Relaxed point defects in LiSi2N3 (Cmc21)

Each is one defect in a periodic cell, named by the atoms that it adds and removes. Nearby atoms may have rearranged, and its site needn't be the most stable one. Unless it was free, the lattice is the bulk crystal's, which may come from another functional.

N in place of one Si atom (Li16N49Si31, charge -4, atomic moments summing to 0.7 μB), loosely relaxed in r2SCAN+rVV10:
96
Lattice="0 -10.5479 0 -9.1908 -5.274 0 0 -5.274 -9.5423" pbc="T T T"
Li -4.585 -12.329 -9.529
Li -9.065 -20.231 -9.256
N -9.185 -16.941 -9.341
N -4.591 -14.375 -9.302
N -9.163 -11.797 -9.301
N -4.587 -9.071 -9.298
N -7.408 -19.206 -9.24
N -6.399 -16.552 -8.99
N -2.754 -16.533 -8.975
N -7.353 -13.92 -8.98
N -1.878 -13.851 -8.977
N -6.366 -11.29 -8.99
N -2.766 -11.249 -8.993
N -1.812 -8.634 -8.974
Li -9.099 -11.54 -7.259
Si -3.066 -11.419 -7.268
Li -4.747 -8.714 -7.269
N -0.02 -4.434 -7.337
Li -9.123 -16.723 -7.249
Si -6.168 -16.698 -7.233
Li -4.576 -14.055 -7.25
Si -1.465 -14.082 -7.197
Si -7.622 -14.034 -7.24
Si -6.072 -11.35 -7.232
Si -1.517 -8.774 -7.244
Si -3.079 -6.111 -7.246
N -4.556 -12.104 -6.953
N -9.168 -14.613 -6.877
N -4.596 -6.718 -6.892
N -7.448 -17.517 -6.597
N -2.852 -15.058 -6.598
N -6.325 -15.013 -6.615
N -7.347 -12.438 -6.585
N -1.792 -12.408 -6.627
N -6.161 -9.848 -6.569
N -2.783 -9.802 -6.6
N -1.809 -7.165 -6.59
N -0.21 -3.899 -6.04
Si -7.673 -17.635 -4.966
Si -6.111 -14.967 -4.871
Si -3.083 -14.944 -4.87
Li -4.582 -12.358 -4.858
Si -1.479 -12.352 -4.9
Si -7.631 -12.321 -4.856
Si -6.058 -9.672 -4.938
Si -3.064 -9.675 -4.868
Si -1.492 -7.04 -4.866
Li -9.143 -15.021 -4.759
Li -4.621 -7.089 -4.832
N -9.179 -17.053 -4.4
N -4.599 -14.38 -4.441
N -9.163 -11.789 -4.417
Li -9.023 -9.791 -4.377
N -4.548 -9.084 -4.392
N -7.349 -13.923 -4.202
N -6.38 -11.279 -4.209
N -2.753 -11.276 -4.225
N -7.257 -8.62 -4.181
N -1.794 -8.645 -4.221
N -6.393 -6.016 -4.218
N -2.752 -6.001 -4.213
N -1.934 -13.865 -4.145
Si -6.116 -11.388 -2.5
Si -3.059 -11.397 -2.503
Si -1.485 -8.776 -2.493
Si -7.605 -8.729 -2.506
Si -6.084 -6.121 -2.513
Si -3.047 -6.134 -2.488
Si -1.529 -3.469 -2.487
Li -9.154 -16.661 -2.395
Si -7.626 -14.034 -2.434
Li -4.592 -14.017 -2.404
Li -4.578 -8.744 -2.398
Li -9.161 -11.419 -2.326
N -9.164 -9.322 -2.175
N -9.165 -14.649 -2.146
N -4.583 -11.97 -2.1
N -4.563 -6.725 -2.102
N -6.338 -15.086 -1.868
N -7.382 -12.385 -1.876
N -1.824 -12.436 -1.803
N -6.399 -9.795 -1.818
N -2.75 -9.804 -1.831
N -7.328 -7.155 -1.814
N -1.799 -7.174 -1.839
N -2.743 -4.54 -1.811
Si -7.654 -12.363 -0.088
Li -9.162 -9.671 -0.055
Si -6.114 -9.701 -0.097
Si -3.045 -9.652 -0.101
Si -7.612 -7.035 -0.094
Si -1.514 -7.03 -0.1
Si -6.157 -4.369 -0.088
Si -3.074 -4.393 -0.095
Si -1.513 -1.758 -0.091
Li -4.628 -12.329 -0.021

Li in place of one N atom (Li17N47Si32, charge +2), loosely relaxed in r2SCAN+rVV10:
96
Lattice="0 -10.5479 0 -9.1908 -5.274 0 0 -5.274 -9.5423" pbc="T T T"
N -0.001 -11.684 -9.256
N -4.569 -14.344 -9.205
N -4.622 -9.071 -9.204
N -0.001 -6.445 -9.243
N -7.432 -19.178 -9.001
N -6.397 -16.55 -8.982
N -2.77 -16.536 -8.984
N -7.354 -13.906 -8.988
N -1.758 -13.906 -8.999
N -6.421 -11.263 -8.984
N -2.795 -11.276 -8.981
N -1.837 -8.635 -8.987
Li -0.002 -7.061 -7.448
Si -6.091 -16.67 -7.262
Si -7.619 -14.086 -7.265
Si -1.435 -13.951 -7.296
Si -6.164 -11.396 -7.265
Si -3.099 -11.399 -7.262
Si -1.572 -8.812 -7.264
Si -7.752 -8.673 -7.3
Si -3.026 -6.12 -7.265
Li -0.001 -11.314 -7.188
Li -4.589 -13.98 -7.143
Li -4.595 -8.703 -7.142
N -4.633 -11.935 -6.853
N 0 -9.281 -6.913
N -4.558 -6.655 -6.846
N -7.384 -17.686 -6.586
N -6.399 -15.088 -6.59
N -2.541 -15.11 -6.57
N -7.395 -12.46 -6.601
N -1.805 -12.412 -6.585
N -6.653 -9.835 -6.569
N -2.792 -9.815 -6.591
N -1.801 -7.188 -6.6
Li -9.156 -10.588 -6.25
Si -6.091 -14.947 -4.872
Si -3.009 -14.938 -4.868
Si -7.648 -12.323 -4.858
Si -6.182 -9.664 -4.867
Si -3.1 -9.672 -4.872
Si -1.542 -7.048 -4.86
Si -7.671 -17.554 -4.847
Li -4.596 -12.306 -4.801
Si -1.52 -12.28 -4.847
Li 0.001 -9.672 -4.794
Li -4.593 -7.03 -4.799
N -4.551 -14.345 -4.571
N -4.641 -9.07 -4.572
N 0.001 -6.393 -4.55
N 0 -11.675 -4.497
N -6.396 -16.539 -4.204
N -7.354 -13.908 -4.208
N -6.426 -11.263 -4.201
N -2.795 -11.263 -4.204
N -7.415 -8.619 -4.187
N -1.836 -8.634 -4.209
N -2.763 -5.988 -4.202
N -1.776 -3.346 -4.186
Li -0.002 -4.413 -4.115
Si -7.659 -14.031 -2.482
Li -4.595 -14.001 -2.461
Si -6.113 -11.391 -2.478
Si -3.08 -11.386 -2.477
Li -0.001 -11.358 -2.452
Si -1.529 -8.758 -2.483
Li -4.596 -8.727 -2.459
Si -6.109 -6.112 -2.476
Si -3.076 -6.118 -2.478
Si -7.646 -8.739 -2.442
Si -1.545 -3.465 -2.441
Li -0.001 -6.147 -2.315
N -9.19 -14.619 -2.128
N -4.595 -11.994 -2.101
N -4.593 -6.721 -2.102
N 0 -4.081 -2.119
N -6.399 -15.056 -1.82
N -7.382 -12.422 -1.83
N -1.808 -12.411 -1.82
N -6.386 -9.783 -1.816
N -2.789 -9.783 -1.82
N -7.382 -7.138 -1.821
N -1.807 -7.149 -1.829
N -2.805 -4.509 -1.818
Si -7.673 -12.28 -0.11
Si -6.082 -9.666 -0.09
Si -3.061 -9.662 -0.09
Li 0 -9.714 -0.147
Si -7.655 -7.027 -0.105
Si -1.519 -7.008 -0.109
Si -6.13 -4.389 -0.09
Si -3.11 -4.393 -0.091
Si -1.537 -1.754 -0.104
Li -4.588 -12.33 -0.043
Li -4.601 -7.056 -0.043
Li 0.001 -4.403 -0.031

Li in place of one N atom (Li17N47Si32, charge +4), loosely relaxed in r2SCAN+rVV10:
96
Lattice="0 -10.5479 0 -9.1908 -5.274 0 0 -5.274 -9.5423" pbc="T T T"
N -4.611 -14.364 -9.253
Li -4.452 -12.444 -9.263
N -9.161 -11.668 -9.279
N -4.542 -9.146 -9.299
N -0.007 -11.81 -9.206
N -6.411 -16.543 -8.995
N -2.755 -16.545 -8.971
N -7.402 -13.93 -9.009
N -1.855 -13.917 -8.959
N -6.453 -11.255 -8.998
N -2.699 -11.238 -8.949
N -1.749 -8.607 -8.94
Li -8.122 -10.122 -8.633
Si -6.117 -16.663 -7.253
Si -7.664 -14.03 -7.255
Si -6.088 -11.408 -7.265
Li -4.6 -8.753 -7.284
Li -9.188 -16.646 -7.168
Si -1.516 -14.04 -7.249
Si -3.018 -11.384 -7.23
Si -1.51 -8.755 -7.202
Si -3.068 -6.132 -7.248
Li -4.581 -14.046 -7.144
N -4.558 -12.006 -6.957
N -9.125 -9.406 -7.012
Li -0.065 -6.213 -7.029
N -9.176 -14.625 -6.856
N -4.603 -6.735 -6.924
N -7.398 -17.662 -6.569
N -6.401 -15.065 -6.605
N -2.741 -15.089 -6.57
N -7.36 -12.417 -6.608
N -1.761 -12.44 -6.58
N -6.326 -9.799 -6.564
N -2.787 -9.785 -6.569
N -1.836 -7.161 -6.559
Si -7.699 -8.787 -6.496
Si -6.092 -14.895 -4.884
Si -3.069 -14.932 -4.853
Si -7.667 -12.307 -4.876
Li -4.548 -12.333 -4.861
Si -1.507 -12.29 -4.852
Li -4.562 -7.067 -4.919
Si -7.66 -17.456 -4.842
Si -5.994 -9.707 -4.828
Si -3.05 -9.66 -4.84
Li -0.006 -9.647 -4.809
Si -1.555 -7.023 -4.838
N -4.58 -14.306 -4.5
N -0.009 -6.441 -4.502
Li -0.102 -4.484 -4.537
N -9.181 -16.946 -4.442
N -4.551 -9.032 -4.368
N -7.399 -8.644 -4.378
N -7.375 -13.904 -4.205
N -1.794 -13.899 -4.207
N -6.378 -11.282 -4.218
N -2.772 -11.267 -4.201
N -1.802 -8.625 -4.203
N -6.322 -5.999 -4.241
N -2.845 -5.998 -4.142
Si -7.691 -14.008 -2.482
Li -4.533 -13.928 -2.496
Si -6.047 -11.398 -2.512
Si -3.035 -11.397 -2.472
Li -0.006 -11.348 -2.454
Si -7.667 -8.8 -2.55
Si -1.551 -8.723 -2.499
Si -6.2 -6.094 -2.547
Li -0.071 -6.121 -2.495
Si -1.487 -3.45 -2.487
Si -3.084 -6.021 -2.405
Li -4.56 -8.781 -2.312
N -9.168 -9.402 -2.167
N -4.555 -11.981 -2.07
N -0.021 -9.281 -2.086
N -6.485 -15.067 -1.857
N -6.397 -9.798 -1.862
N -7.374 -7.199 -1.897
N -7.361 -12.401 -1.849
N -1.752 -12.409 -1.814
N -2.742 -9.801 -1.789
N -1.89 -7.148 -1.802
N -2.705 -4.458 -1.792
N -4.687 -6.299 -1.726
Si -5.516 -4.971 -0.518
Li -0.655 -9.917 -0.424
Si -7.715 -11.956 -0.268
Si -7.672 -7.081 -0.151
Si -3.107 -9.692 -0.079
Si -6.117 -9.642 -0.125
Si -1.559 -7.069 -0.09
Si -2.954 -4.364 -0.069
Si -1.507 -1.759 -0.081
Li -4.606 -12.388 -0.044
Li -0.029 -4.365 -0.009

Li in place of one N atom (Li17N47Si32, charge -2), loosely relaxed in r2SCAN+rVV10:
96
Lattice="0 -10.5479 0 -9.1908 -5.274 0 0 -5.274 -9.5423" pbc="T T T"
N -9.182 -11.73 -9.273
N -0.089 -11.502 -9.344
N -4.623 -14.384 -9.208
N -4.635 -9.056 -9.247
Li -8.494 -19.881 -9.146
N -2.733 -16.529 -8.973
N -1.799 -13.892 -8.995
N -6.327 -11.382 -8.955
N -2.85 -11.29 -8.977
N -6.437 -16.595 -8.94
N -7.402 -13.942 -8.945
N -1.833 -8.666 -8.948
Si -7.51 -8.675 -7.382
Li -9.116 -16.663 -7.25
Si -1.435 -14.027 -7.263
Si -6.1 -16.666 -7.227
Si -7.655 -14.038 -7.205
Si -6.085 -11.4 -7.219
Si -3.07 -11.418 -7.241
Li -9.116 -11.35 -7.165
Si -1.508 -8.785 -7.222
Li -4.631 -8.733 -7.228
Si -3.03 -6.113 -7.243
Li -4.593 -14.024 -7.132
N -9.098 -9.337 -6.91
N -4.55 -6.684 -6.859
N -9.18 -14.63 -6.812
N -4.565 -12.023 -6.809
N -6.389 -15.059 -6.552
N -2.71 -15.063 -6.594
N -1.773 -12.426 -6.594
N -2.778 -9.809 -6.579
N -1.782 -7.164 -6.596
N -7.29 -17.686 -6.5
N -7.355 -12.442 -6.546
N -6.333 -9.818 -6.523
Si -3.042 -14.936 -4.872
Si -1.479 -12.307 -4.865
Li -9.106 -9.687 -4.858
Si -3.06 -9.674 -4.857
Si -1.487 -7.016 -4.871
Si -6.112 -14.936 -4.806
Si -7.632 -12.333 -4.798
Li -4.589 -12.331 -4.775
Si -6.079 -9.689 -4.839
Si -7.609 -7.053 -4.832
Li -4.576 -7.063 -4.802
Li -9.119 -14.963 -4.695
N -9.147 -17.024 -4.459
N -4.56 -14.35 -4.493
N -9.166 -11.704 -4.473
N -4.561 -9.087 -4.42
N -6.364 -11.279 -4.183
N -2.734 -11.268 -4.184
N -7.334 -8.65 -4.167
N -1.812 -8.617 -4.228
N -6.358 -6.019 -4.185
N -2.754 -5.989 -4.215
N -1.789 -3.358 -4.203
N -7.343 -13.912 -4.117
Li -9.083 -16.711 -2.495
Si -6.134 -11.388 -2.453
Si -3.061 -11.398 -2.461
Si -7.633 -8.752 -2.455
Si -1.496 -8.735 -2.523
Si -6.051 -6.13 -2.467
Si -3.053 -6.132 -2.489
Si -1.511 -3.491 -2.477
Li -4.594 -14.013 -2.396
Li -4.59 -8.762 -2.392
Li -9.153 -11.345 -2.328
Si -7.602 -14.029 -2.247
N -0.002 -9.417 -2.194
N -4.586 -11.958 -2.077
N -9.172 -9.299 -2.088
N -4.544 -6.782 -2.102
N -6.247 -15.097 -1.883
N -7.42 -12.334 -1.853
N -1.813 -12.443 -1.798
N -6.385 -9.779 -1.787
N -2.717 -9.802 -1.781
N -7.334 -7.154 -1.799
N -1.797 -7.163 -1.843
N -2.77 -4.531 -1.814
Li -0.831 -10.161 -0.649
Si -6.155 -9.728 -0.053
Li -9.189 -9.62 -0.058
Si -3.106 -9.648 -0.061
Si -7.618 -7.049 -0.065
Si -1.532 -6.974 -0.109
Si -3.135 -4.404 -0.082
Si -1.523 -1.827 -0.064
Si -7.818 -12.458 -0.002
Li -4.667 -12.345 -0.021
Li -4.611 -7.068 -0.032
Si -6.266 -4.334 -0.036

Li in place of one N atom (Li17N47Si32, charge -4), loosely relaxed in r2SCAN+rVV10:
96
Lattice="0 -10.5479 0 -9.1908 -5.274 0 0 -5.274 -9.5423" pbc="T T T"
N -0.031 -11.61 -9.415
N -4.569 -14.27 -9.297
N -9.189 -11.79 -9.262
N -4.627 -9.053 -9.241
N -2.789 -16.545 -8.974
N -1.812 -13.914 -8.972
N -6.316 -11.395 -8.989
N -2.828 -11.299 -8.977
N -1.823 -8.662 -8.963
N -6.201 -16.493 -8.873
N -7.377 -13.947 -8.943
Li -5.72 -18.369 -8.325
Si -7.81 -8.847 -7.708
Li -9.058 -16.717 -7.35
Si -6.111 -11.383 -7.254
Si -3.081 -11.436 -7.251
Si -6.124 -16.565 -7.168
Si -1.497 -14.068 -7.24
Si -7.658 -14.017 -7.211
Li -4.605 -13.984 -7.215
Li -9.133 -11.335 -7.194
Si -1.501 -8.787 -7.243
Si -3.093 -6.139 -7.238
Li -4.525 -8.876 -6.934
N -9.177 -14.641 -6.836
N -4.587 -12.008 -6.811
N -4.597 -6.739 -6.795
N -0.026 -4.109 -6.747
N -7.337 -17.628 -6.564
N -2.821 -15.074 -6.59
N -1.814 -12.455 -6.596
N -7.392 -12.42 -6.56
N -6.374 -9.812 -6.589
N -2.753 -9.833 -6.585
N -1.818 -7.176 -6.598
N -6.367 -14.977 -6.514
Si -7.643 -17.606 -4.904
Si -3.097 -14.95 -4.857
Si -1.499 -12.337 -4.878
Si -6.133 -9.694 -4.908
Si -3.067 -9.694 -4.866
Si -1.521 -7.033 -4.87
Si -6.148 -14.918 -4.772
Si -7.674 -12.329 -4.804
Li -4.629 -12.332 -4.752
Li -9.147 -9.701 -4.788
Li -4.621 -7.067 -4.75
Li -9.147 -14.996 -4.623
N -9.18 -17.061 -4.451
N -4.589 -9.106 -4.5
N -0.019 -6.448 -4.467
N -4.596 -14.362 -4.419
N -1.843 -13.92 -4.193
N -6.409 -11.269 -4.208
N -2.751 -11.285 -4.204
N -7.342 -8.642 -4.189
N -1.853 -8.627 -4.225
N -6.412 -6.008 -4.186
N -2.783 -6.002 -4.211
N -7.393 -13.912 -4.135
Si -6.193 -11.399 -2.467
Si -3.092 -11.413 -2.49
Si -7.641 -8.758 -2.474
Si -1.542 -8.798 -2.507
Si -3.077 -6.155 -2.484
Si -6.115 -6.123 -2.465
Si -1.539 -3.507 -2.473
Li -9.173 -16.731 -2.427
Li -4.617 -8.773 -2.401
Si -7.69 -14.033 -2.256
Li -4.662 -14.044 -2.321
N -0.058 -9.486 -2.264
N -4.625 -11.982 -2.159
Li -9.175 -11.369 -2.204
N -9.188 -9.308 -2.116
N -4.592 -6.767 -2.145
N -6.347 -15.104 -1.85
N -7.479 -12.346 -1.928
N -1.861 -12.462 -1.803
N -6.395 -9.784 -1.794
N -2.805 -9.82 -1.828
N -7.368 -7.17 -1.802
N -1.852 -7.216 -1.833
N -2.776 -4.562 -1.803
Li -4.544 -12.257 -0.228
Li -0.03 -9.764 -0.17
Li -9.14 -9.692 -0.063
Si -3.073 -9.646 -0.092
Si -7.619 -7.057 -0.061
Li -4.611 -7.022 -0.08
Si -1.515 -7.02 -0.104
Si -3.133 -4.405 -0.065
Si -1.53 -1.789 -0.079
Si -7.868 -12.866 -0.028
Si -6.09 -9.703 -0.043
Si -6.456 -4.248 -0.017

Li in place of one N atom (Li17N47Si32, charge +1, atomic moments summing to 0.6 μB), loosely relaxed in r2SCAN+rVV10:
96
Lattice="0 -10.5479 0 -9.1908 -5.274 0 0 -5.274 -9.5423" pbc="T T T"
N -4.59 -14.344 -9.262
N 0 -11.695 -9.274
N -4.596 -9.075 -9.258
N -0.002 -6.449 -9.258
N -7.37 -19.169 -8.998
N -6.41 -16.536 -8.982
N -2.788 -16.539 -8.981
N -7.363 -13.9 -8.988
N -1.808 -13.909 -8.99
N -6.406 -11.261 -8.983
N -2.78 -11.273 -8.979
N -1.825 -8.634 -8.986
Li -0.015 -6.877 -7.394
Si -6.115 -16.676 -7.258
Si -7.624 -14.052 -7.262
Si -6.084 -11.391 -7.264
Si -3.07 -11.42 -7.256
Si -7.628 -8.754 -7.258
Si -1.567 -8.787 -7.259
Si -3.11 -6.121 -7.261
Si -1.548 -14.069 -7.245
Li -4.602 -14.013 -7.216
Li -0.004 -11.362 -7.203
Li -4.586 -8.74 -7.205
N -9.189 -14.542 -6.894
N -4.585 -12.02 -6.872
N -4.611 -6.746 -6.872
N -7.383 -17.689 -6.596
N -6.398 -15.073 -6.588
N -2.891 -15.066 -6.594
N -7.364 -12.421 -6.608
N -1.803 -12.44 -6.593
N -6.319 -9.789 -6.596
N -2.784 -9.817 -6.586
N -1.841 -7.161 -6.604
Li -9.123 -10.358 -6.221
Si -7.67 -17.577 -4.87
Si -6.126 -14.939 -4.856
Si -3.109 -14.94 -4.861
Si -7.65 -12.298 -4.872
Si -1.523 -12.31 -4.869
Si -6.087 -9.663 -4.864
Si -3.064 -9.669 -4.857
Si -1.543 -7.024 -4.875
Li -4.587 -12.331 -4.802
Li 0 -9.69 -4.805
Li -4.6 -7.056 -4.804
N -0.001 -6.352 -4.588
N -0.002 -11.718 -4.484
N -4.576 -9.068 -4.455
N -4.617 -14.343 -4.443
N -6.417 -16.542 -4.208
N -7.4 -13.896 -4.217
N -1.824 -13.917 -4.205
N -6.406 -11.265 -4.211
N -2.775 -11.271 -4.207
N -7.372 -8.639 -4.211
N -1.791 -8.625 -4.215
N -2.785 -5.993 -4.208
Li -0.01 -4.382 -4.136
Si -7.669 -14.03 -2.482
Si -6.114 -11.394 -2.483
Si -3.079 -11.387 -2.484
Si -1.519 -8.758 -2.48
Si -7.639 -8.739 -2.466
Si -6.112 -6.11 -2.485
Si -3.075 -6.124 -2.481
Si -1.554 -3.468 -2.462
Li -4.605 -14.003 -2.401
Li -0.002 -11.367 -2.434
Li -4.584 -8.73 -2.405
Li -0.003 -6.134 -2.316
N 0 -4.068 -2.154
N -9.188 -14.623 -2.099
N -4.595 -11.982 -2.094
N -4.596 -6.709 -2.096
N -6.41 -15.061 -1.829
N -7.382 -12.423 -1.834
N -1.818 -12.422 -1.821
N -6.407 -9.792 -1.824
N -2.777 -9.79 -1.829
N -1.809 -7.155 -1.829
N -7.375 -7.144 -1.824
N -2.783 -4.524 -1.82
Li -9.189 -14.962 -0.059
Si -7.666 -12.294 -0.102
Si -6.105 -9.667 -0.102
Si -3.071 -9.664 -0.102
Si -7.651 -7.021 -0.104
Si -1.522 -7.032 -0.095
Si -6.115 -4.388 -0.105
Si -3.083 -4.402 -0.098
Si -1.543 -1.752 -0.101
Li -4.6 -12.329 -0.035
Li -9.189 -9.68 -0.039
Li -4.588 -7.053 -0.04

Li in place of one N atom (Li17N47Si32, charge +3, atomic moments summing to 0.5 μB), loosely relaxed in r2SCAN+rVV10:
96
Lattice="0 -10.5479 0 -9.1908 -5.274 0 0 -5.274 -9.5423" pbc="T T T"
N -9.159 -11.67 -9.295
N -4.535 -9.148 -9.301
N -4.643 -14.387 -9.212
Li -4.47 -12.461 -9.249
N -0.014 -11.784 -9.203
Li -8.078 -9.983 -9.173
N -6.407 -16.563 -8.953
N -2.739 -16.541 -8.967
N -7.406 -13.937 -8.975
N -1.899 -13.9 -8.964
N -6.451 -11.256 -8.991
N -2.711 -11.235 -8.945
N -1.739 -8.612 -8.928
Si -1.528 -14.024 -7.267
Si -6.107 -11.379 -7.255
Li -4.579 -8.752 -7.253
Si -6.085 -16.636 -7.229
Si -7.66 -14.025 -7.229
Si -3.03 -11.376 -7.225
Si -1.497 -8.751 -7.189
Si -3.042 -6.127 -7.239
Li -9.187 -16.635 -7.142
Li -4.588 -14.03 -7.114
N -9.134 -9.37 -7.064
Si -7.624 -8.696 -7.094
Li -0.009 -6.141 -7.138
N -4.574 -11.987 -6.945
N -4.574 -6.719 -6.897
N -9.17 -14.625 -6.827
N -7.359 -17.652 -6.566
N -2.725 -15.085 -6.559
N -6.387 -15.045 -6.579
N -7.37 -12.406 -6.595
N -1.782 -12.436 -6.575
N -6.352 -9.762 -6.593
N -2.78 -9.779 -6.564
N -1.804 -7.151 -6.554
Si -6.103 -14.909 -4.856
Si -7.674 -12.293 -4.861
Li -4.569 -7.068 -4.904
Si -7.662 -17.567 -4.841
Li -9.187 -14.95 -4.802
Si -3.061 -14.931 -4.841
Li -4.578 -12.312 -4.837
Si -1.505 -12.297 -4.849
Si -6.085 -9.66 -4.837
Si -3.07 -9.659 -4.838
Si -1.541 -7.015 -4.825
Li -9.181 -9.702 -4.722
N -9.172 -16.968 -4.462
N -4.581 -14.316 -4.485
N -0.009 -6.422 -4.464
N -4.582 -9.046 -4.404
N -7.383 -13.899 -4.187
N -6.397 -11.269 -4.204
N -2.769 -11.265 -4.195
N -7.377 -8.638 -4.225
N -1.81 -8.624 -4.191
N -6.348 -6.016 -4.231
N -1.777 -3.361 -4.2
N -2.847 -6.001 -4.141
Li -9.183 -16.647 -2.455
Si -7.695 -14.002 -2.463
Li -4.527 -13.925 -2.485
Si -6.08 -11.401 -2.479
Si -3.047 -11.4 -2.469
Si -7.656 -8.8 -2.498
Si -1.556 -8.718 -2.485
Si -6.211 -6.112 -2.537
Si -1.465 -3.459 -2.479
Li -0.022 -6.093 -2.428
Si -3.076 -6.021 -2.404
Li -4.597 -8.809 -2.345
N -4.568 -11.979 -2.068
N -9.162 -9.376 -2.08
N -0.027 -9.293 -2.042
N -6.504 -15.085 -1.837
N -7.356 -12.429 -1.789
N -1.766 -12.412 -1.812
N -6.394 -9.807 -1.819
N -2.756 -9.8 -1.779
N -7.365 -7.2 -1.848
N -1.887 -7.144 -1.794
N -2.704 -4.457 -1.79
N -4.68 -6.297 -1.729
Si -5.501 -4.984 -0.519
Li -0.81 -9.977 -0.438
Si -7.677 -12.208 -0.104
Si -6.149 -9.687 -0.094
Si -3.144 -9.689 -0.068
Si -7.667 -7.098 -0.123
Si -1.551 -7.055 -0.08
Si -2.944 -4.364 -0.065
Si -1.5 -1.775 -0.083
Li -4.614 -12.388 -0.036
Li -9.186 -9.695 -0.001

Li in place of one N atom (Li17N47Si32, charge -1, atomic moments summing to 0.5 μB), loosely relaxed in r2SCAN+rVV10:
96
Lattice="0 -10.5479 0 -9.1908 -5.274 0 0 -5.274 -9.5423" pbc="T T T"
Si -7.817 -17.638 -9.521
Si -6.24 -9.667 -9.474
N -9.182 -11.722 -9.275
N -0.104 -11.489 -9.327
Li -8.643 -19.909 -9.161
N -4.622 -14.364 -9.215
N -4.635 -9.062 -9.238
N -2.727 -16.523 -8.979
N -1.794 -13.891 -9.014
N -2.858 -11.289 -8.972
N -6.429 -16.564 -8.938
N -7.407 -13.942 -8.946
N -6.316 -11.409 -8.937
N -1.836 -8.666 -8.945
Si -7.434 -8.711 -7.429
Si -1.417 -14.018 -7.288
Li -9.134 -16.656 -7.222
Si -6.082 -16.664 -7.229
Si -7.657 -14.047 -7.209
Li -9.113 -11.357 -7.189
Si -6.068 -11.434 -7.197
Si -3.063 -11.423 -7.233
Si -1.508 -8.785 -7.22
Li -4.593 -8.729 -7.194
Si -3.012 -6.107 -7.246
Li -4.577 -14.029 -7.141
N -9.048 -9.325 -7.038
N -4.534 -6.672 -6.859
N -9.18 -14.633 -6.816
N -4.549 -12.043 -6.79
N -6.388 -15.064 -6.555
N -2.674 -15.059 -6.594
N -1.754 -12.427 -6.6
N -2.775 -9.812 -6.575
N -1.772 -7.163 -6.594
N -7.268 -17.713 -6.53
N -7.352 -12.454 -6.546
N -6.322 -9.846 -6.517
Si -3.033 -14.934 -4.874
Si -1.475 -12.307 -4.868
Li -9.093 -9.679 -4.896
Si -3.056 -9.676 -4.852
Si -1.486 -7.016 -4.869
Li -9.141 -14.976 -4.76
Si -6.098 -14.946 -4.823
Si -7.635 -12.317 -4.815
Li -4.575 -12.339 -4.753
Si -6.075 -9.696 -4.827
Si -7.605 -7.056 -4.849
Li -4.572 -7.054 -4.789
N -9.14 -17.013 -4.48
N -4.557 -14.36 -4.477
N -9.163 -11.696 -4.473
N -4.558 -9.085 -4.416
N -6.373 -11.289 -4.159
N -2.73 -11.27 -4.184
N -7.335 -8.652 -4.175
N -1.796 -8.622 -4.223
N -6.374 -6.003 -4.169
N -2.752 -5.987 -4.215
N -1.777 -3.358 -4.208
N -7.346 -13.912 -4.144
Li -9.081 -16.71 -2.501
Si -3.058 -11.401 -2.463
Si -7.64 -8.76 -2.46
Si -1.509 -8.717 -2.514
Si -3.064 -6.111 -2.491
Si -1.506 -3.486 -2.478
Si -7.625 -14.026 -2.377
Li -4.611 -14.021 -2.353
Si -6.127 -11.405 -2.429
Li -4.601 -8.736 -2.394
Si -6.086 -6.113 -2.441
Li -9.16 -11.343 -2.341
N -4.579 -11.971 -2.066
N -0.002 -9.372 -2.129
N -9.174 -9.312 -2.086
N -4.564 -6.732 -2.093
N -6.367 -15.086 -1.787
N -7.401 -12.395 -1.802
N -1.799 -12.434 -1.798
N -6.395 -9.792 -1.789
N -2.72 -9.8 -1.786
N -7.342 -7.166 -1.794
N -1.813 -7.146 -1.841
N -2.773 -4.515 -1.813
Li -0.906 -10.215 -0.7
Si -6.151 -9.706 -0.059
Si -3.112 -9.643 -0.066
Si -7.626 -7.058 -0.063
Si -1.546 -6.966 -0.11
Si -3.13 -4.404 -0.08
Li -0.005 -4.334 -0.057
Si -1.521 -1.832 -0.061
Li -4.656 -12.341 -0.011
Li -4.6 -7.065 -0.039
